Relaxed point defects in Hf2Sn (C2/m)

Each is one defect in a periodic cell, named by the atoms that it adds and removes. Nearby atoms may have rearranged, and its site needn't be the most stable one. Unless it was free, the lattice is the bulk crystal's, which may come from another functional.

One Hf vacancy (Hf31Sn16), relaxed in r2SCAN:
47
Lattice="0.313 0 -10.1312 -6.7755 -7.3486 -10.1099 -6.7755 7.3486 -10.1099" pbc="T T T"
Sn -11.591 -0.017 -25.121
Hf -11.083 -2.432 -23.568
Hf -11.109 2.421 -23.568
Hf -13.373 0.012 -22.676
Hf -10.275 -0.028 -22.167
Hf -8.689 -2.48 -21.863
Hf -8.794 2.488 -21.911
Hf -11.701 -1.674 -20.257
Hf -11.691 1.605 -20.265
Hf -8.955 0.009 -19.306
Sn -8.989 -2.889 -19.02
Sn -9.108 2.898 -19.013
Sn -5.77 -0.017 -18.647
Sn -6.258 -4.466 -18.169
Sn -6.235 4.503 -18.119
Hf -10.637 -1.824 -16.886
Hf -10.671 1.8 -16.878
Hf -7.148 1.848 -16.858
Hf -7.147 -1.823 -16.812
Sn -4.503 -2.934 -15.672
Hf -4.475 0.002 -15.732
Sn -4.495 2.925 -15.655
Hf -6.619 -4.97 -15.176
Hf -6.619 4.946 -15.176
Sn -8.735 -2.934 -14.679
Sn -8.743 2.925 -14.696
Hf -8.763 0.002 -14.619
Hf -6.091 -1.823 -13.539
Hf -2.601 -1.824 -13.465
Hf -6.09 1.848 -13.493
Hf -2.566 1.8 -13.473
Sn -6.98 -4.466 -12.182
Sn -7.003 4.503 -12.232
Sn -7.468 -0.017 -11.705
Sn -4.249 -2.889 -11.331
Sn -4.13 2.898 -11.338
Hf -4.283 0.009 -11.045
Hf -1.537 -1.674 -10.094
Hf -1.547 1.605 -10.086
Hf -6.776 2.412 -10.11
Hf -4.549 -2.48 -8.488
Hf -4.444 2.488 -8.44
Hf -2.963 -0.028 -8.184
Hf 0.135 0.012 -7.675
Hf -2.155 -2.432 -6.783
Hf -2.129 2.421 -6.783
Sn -1.647 -0.017 -5.23
